Relaxed crystal structures

LiInMo3O8 (P3m1), relaxed in r2SCAN+U:
{"group": "P3m1", "cell": {"a": 5.746, "c": 5.012}, "sites": [["Li", "1a", 0, 0, 0], ["In", "1b", "1/3", "2/3", 0.0326], ["Mo", "3d", 0.8131, 0.1869, 0.5546], ["O", "1a", 0, 0, 0.3607], ["O", "1c", "2/3", "1/3", 0.8363], ["O", "3d", 0.1585, 0.8415, 0.7795], ["O", "3d", 0.5004, 0.4996, 0.3175]]}

LiYMo3O8 (P3m1), relaxed in r2SCAN+U:
{"group": "P3m1", "cell": {"a": 5.785, "c": 5.176}, "sites": [["Li", "1a", 0, 0, 0], ["Y", "1b", "1/3", "2/3", 0.0319], ["Mo", "3d", 0.813, 0.187, 0.5579], ["O", "1a", 0, 0, 0.361], ["O", "1c", "2/3", "1/3", 0.8345], ["O", "3d", 0.1556, 0.8444, 0.7738], ["O", "3d", 0.5024, 0.4976, 0.3293]]}

LiYMo2O8 (I-4), relaxed in r2SCAN+U:
{"group": "I-4", "cell": {"a": 5.135, "c": 11.06}, "sites": [["Li", "2b", 0, 0, 0.5], ["Y", "2d", 0, 0.5, 0.75], ["Mo", "2a", 0, 0, 0], ["Mo", "2c", 0, 0.5, 0.25], ["O", "8g", 0.2437, 0.155, 0.0888], ["O", "8g", 0.8395, 0.7472, 0.3346]]}

LiAlMo2O8 (R-3), relaxed in r2SCAN+U:
{"group": "R-3", "cell": {"a": 5.326, "c": 31.231}, "sites": [["Al", "3a", 0, 0, 0], ["Li", "3b", 0, 0, 0.5], ["Mo", "6c", 0, 0, 0.3869], ["O", "6c", 0, 0, 0.443], ["O", "18f", 0.2453, 0.3187, 0.0351]]}

CsLiMoO4 (P3), relaxed in r2SCAN+U:
{"group": "P3", "cell": {"a": 5.685, "c": 4.952}, "sites": [["Cs", "1a", 0, 0, 0.5], ["Li", "1c", "2/3", "1/3", -0.065], ["Mo", "1b", "1/3", "2/3", 0.0477], ["O", "1b", "1/3", "2/3", 0.4003], ["O", "3d", 0.3716, 0.3876, -0.0546]]}

RbLiMoO4 (P3), relaxed in r2SCAN+U:
{"group": "P3", "cell": {"a": 5.615, "c": 4.479}, "sites": [["Rb", "1a", 0, 0, 0.5], ["Li", "1c", "2/3", "1/3", -0.057], ["Mo", "1b", "1/3", "2/3", 0.0582], ["O", "1b", "1/3", "2/3", 0.4484], ["O", "3d", 0.3575, 0.3711, -0.0368]]}

CsLiMoO4 (P3c1), relaxed in r2SCAN+U:
{"group": "P3c1", "cell": {"a": 5.683, "c": 9.914}, "sites": [["Cs", "2a", 0, 0, 0.25], ["Li", "2c", "2/3", "1/3", -0.0326], ["Mo", "2b", "1/3", "2/3", 0.0237], ["O", "2b", "1/3", "2/3", 0.1999], ["O", "6d", 0.3713, 0.3874, -0.0274]]}

CsLiMoO4 (Pc), relaxed in r2SCAN+U:
{"group": "Pc", "cell": {"a": 5.406, "b": 5.528, "c": 9.761, "beta": 83.78}, "sites": [["Cs", "2a", 0.462, 0.7854, 0.685], ["Li", "2a", 0.8902, 0.1572, 0.844], ["Mo", "2a", -0.018, 0.6634, 0.0187], ["O", "2a", 0.2973, 0.712, 0.0336], ["O", "2a", 0.8039, 0.7524, 0.174], ["O", "2a", 0.9017, 0.8277, 0.8735], ["O", "2a", 0.937, 0.3487, 0.9931]]}

CsLiMoO4 (R3), relaxed in r2SCAN+U:
{"group": "R3", "cell": {"a": 5.744, "c": 29.14}, "sites": [["Cs", "3a", 0, 0, 0.7668], ["Cs", "3a", 0, 0, 0.93], ["Li", "3a", 0, 0, 0.6569], ["Li", "3a", 0, 0, 0.4827], ["Mo", "3a", 0, 0, 0.3534], ["Mo", "3a", 0, 0, 0.1884], ["O", "3a", 0, 0, 0.4139], ["O", "3a", 0, 0, 0.2486], ["O", "9b", 0.3993, 0.4104, 0.0023], ["O", "9b", 0.0509, 0.7361, 0.1689]]}

LiScMo3O8 (P3m1), relaxed in r2SCAN+U:
{"group": "P3m1", "cell": {"a": 5.728, "c": 4.954}, "sites": [["Li", "1a", 0, 0, 0], ["Sc", "1b", "1/3", "2/3", 0.0279], ["Mo", "3d", 0.813, 0.187, 0.5544], ["O", "1a", 0, 0, 0.361], ["O", "1c", "2/3", "1/3", 0.8395], ["O", "3d", 0.1606, 0.8394, 0.7847], ["O", "3d", 0.4987, 0.5013, 0.3151]]}

LiYMo3O8 (P3m1), relaxed in LDA:
{"group": "P3m1", "cell": {"a": 5.718, "c": 5.102}, "sites": [["Li", "1a", 0, 0, 0], ["Y", "1b", "1/3", "2/3", 0.0328], ["Mo", "3d", 0.8135, 0.1865, 0.5581], ["O", "1a", 0, 0, 0.3612], ["O", "1c", "2/3", "1/3", 0.8337], ["O", "3d", 0.1553, 0.8447, 0.7745], ["O", "3d", 0.5025, 0.4975, 0.3264]]}

LiLaMo3O8 (P3m1), relaxed in LDA:
{"group": "P3m1", "cell": {"a": 5.767, "c": 5.346}, "sites": [["Li", "1a", 0, 0, 0], ["La", "1b", "1/3", "2/3", 0.0353], ["Mo", "3d", 0.8134, 0.1866, 0.5628], ["O", "1a", 0, 0, 0.3646], ["O", "1c", "2/3", "1/3", 0.829], ["O", "3d", 0.151, 0.849, 0.7661], ["O", "3d", 0.5051, 0.4949, 0.3435]]}

LiAcMo3O8 (P3m1), relaxed in r2SCAN+U:
{"group": "P3m1", "cell": {"a": 5.863, "c": 5.572}, "sites": [["Li", "1a", 0, 0, 0], ["Ac", "1b", "1/3", "2/3", 0.0486], ["Mo", "3d", 0.8129, 0.1871, 0.5739], ["O", "1a", 0, 0, 0.3737], ["O", "1c", "2/3", "1/3", 0.8368], ["O", "3d", 0.15, 0.85, 0.7684], ["O", "3d", 0.5068, 0.4932, 0.3636]]}
